Relaxed surfaces of AuPdRhIn2 (Cmmm)

Miller indices refer to the conventional cell with roughly a = 21.6 Å, b = 4.2 Å, c = 3.8 Å. A slab's termination, or an adsorbate's site, needn't be the most stable one. Unless it was free, the lattice is the bulk crystal's, which may come from another functional.

A (511) slab (10 Au, 20 In, 10 Pd and 10 Rh atoms), relaxed in r2SCAN with the first 10 atoms held:
50
Lattice="5.6394 0 0 -2.2251 12.9049 0 0 0 23.816" pbc="T T F"
In 4.393 1.032 11.889
Rh 1.573 1.11 11.939
In 2.82 3.592 11.875
Pd 0 3.693 11.941
Pd 4.067 6.173 11.875
In 1.247 6.274 11.941
In -0.326 8.834 11.927
Rh 2.494 8.756 11.877
Au -1.899 11.385 11.908
Au 0.921 11.385 11.908
In 3.69 3.905 7.041
In 1.933 6.489 7.02
In -1.421 11.752 6.994
Au 2.321 1.37 7.081
Au 5.128 1.428 7.098
In 0.308 9.2 7.064
Pd -0.875 6.604 7.344
Pd 3.11 9.086 7.285
Rh 0.856 4.016 7.398
Rh 1.462 11.654 7.416
In 1.254 2.468 9.518
In -0.374 5.059 9.532
Pd 0.857 7.661 9.545
Rh -0.733 10.265 9.509
Au 3.319 12.826 9.51
Au 2.703 0.023 9.591
Rh 4.097 2.577 9.647
Pd 2.481 5.189 9.596
In 3.685 7.753 9.571
In 2.043 10.26 9.586
In 0.381 2.112 14.245
Pd 1.585 4.677 14.22
Rh -0.03 7.288 14.169
Au 1.364 9.843 14.225
In -0.202 12.51 14.23
Pd 3.21 2.205 14.271
In 4.441 4.806 14.284
In 2.812 7.397 14.298
Au -1.477 9.944 14.306
Rh 2.575 12.506 14.307
Rh 3.21 5.849 16.418
Rh 0.38 11.116 16.4
Pd 0.956 0.779 16.531
Pd 4.941 3.261 16.472
Au -1.062 8.437 16.718
Au 1.745 8.495 16.735
In 3.759 0.665 16.752
In 2.133 3.377 16.796
In 0.376 5.96 16.776
In 3.263 11.018 16.822

A (100) slab (2 Au, 4 In, 2 Pd and 2 Rh atoms), relaxed in r2SCAN:
10
Lattice="3.75 0 0 0 4.2119 0 0 0 23.1321" pbc="T T F"
In 1.875 2.106 7.115
Pd 0 0 7.314
In 1.875 0 9.384
Rh 0 2.106 9.394
Au 0 0 11.566
Au 1.875 2.106 11.566
In 1.875 0 13.748
Rh 0 2.106 13.738
Pd 0 0 15.818
In 1.875 2.106 16.017

A (311) slab (8 Au, 16 In, 8 Pd and 8 Rh atoms), relaxed in r2SCAN with the first 16 atoms held:
40
Lattice="5.6394 0 0 0.9207 11.6258 0 0 0 24.2982" pbc="T T F"
In 2.82 3.987 10.304
Pd 5.639 4.099 10.347
In 4.393 1.483 10.835
Rh 1.573 1.569 10.869
Au 1.247 10.614 11.37
Au 4.067 10.614 11.37
Rh 5.639 8.032 11.871
In 2.82 8.119 11.905
Pd 1.573 5.503 12.393
In 4.393 5.615 12.436
In 0.326 2.975 12.915
Pd 3.146 3.087 12.959
In 1.899 0.47 13.447
Rh 4.719 0.557 13.48
Au 1.573 9.602 13.982
Au 4.393 9.602 13.982
In 3.076 7.465 7.273
Pd 5.954 7.221 7.434
In 4.923 4.782 7.525
Pd 2.133 4.917 7.881
In 1.197 2.343 8.08
Rh 3.995 2.475 8.421
Au 3.685 11.589 8.641
Au 6.536 11.572 8.674
In 5.156 9.188 9.1
Rh 2.371 9.063 9.336
Pd 4.014 6.532 9.818
In 1.165 6.612 9.865
Rh 3.043 7.039 14.401
In 5.889 7.187 14.436
Pd 4.796 4.554 15.015
In 1.986 4.612 15.211
Pd 0.891 2.13 15.44
In 3.723 2.098 15.67
Rh 3.567 11.317 15.872
In 6.487 11.319 16.267
Au 2.315 8.855 16.644
Au 5.099 8.974 16.707
Rh 0.944 6.458 16.782
In 3.855 6.437 17.028

A (110) slab (12 Au, 24 In, 12 Pd and 12 Rh atoms), relaxed in r2SCAN:
60
Lattice="7.5 0 0 0 11.0428 0 0 0 26.7439" pbc="T T F"
In 1.939 9.118 7.739
In 5.561 9.118 7.739
Au 0 0.107 7.76
In 1.722 4.756 8.094
In 5.778 4.756 8.094
Pd 3.75 6.94 8.144
Pd 0 6.981 8.138
Rh 3.75 3.121 8.728
Au 2.343 0.751 8.849
Au 5.157 0.751 8.849
Rh 0 2.69 8.87
Rh 3.75 9.416 9.845
Rh 0 9.357 9.89
In 1.876 7.323 10.103
In 5.624 7.323 10.103
Pd 0 5.219 10.453
Pd 3.75 5.3 10.476
In 1.91 3.002 10.725
In 5.59 3.002 10.725
Au 0 0.878 11.138
Au 3.75 0.874 11.318
In 1.869 9.866 11.814
In 5.631 9.866 11.814
Pd 0 7.574 12.196
Pd 3.75 7.611 12.2
In 1.876 5.407 12.526
In 5.624 5.407 12.526
Rh 0 3.374 12.785
Rh 3.75 3.379 12.82
Au 1.875 1.205 13.372
Au 5.625 1.205 13.372
Rh 0 10.073 13.924
Rh 3.75 10.078 13.959
In 1.874 8.046 14.218
In 5.626 8.046 14.218
Pd 0 5.842 14.544
Pd 3.75 5.878 14.548
In 1.881 3.586 14.93
In 5.619 3.586 14.93
Au 0 1.536 15.426
Au 3.75 1.532 15.606
In 1.84 10.45 16.019
In 5.66 10.45 16.019
Pd 0 8.153 16.268
Pd 3.75 8.233 16.291
In 1.874 6.129 16.641
In 5.626 6.129 16.641
Rh 0 4.037 16.899
Rh 3.75 4.095 16.854
Au 1.407 1.659 17.895
Au 6.093 1.659 17.895
Rh 3.75 10.763 17.874
Rh 0 10.332 18.016
Pd 0 6.513 18.6
Pd 3.75 6.472 18.606
In 2.028 8.696 18.65
In 5.472 8.696 18.65
Au 3.75 2.303 18.984
In 1.811 4.334 19.005
In 5.689 4.334 19.005
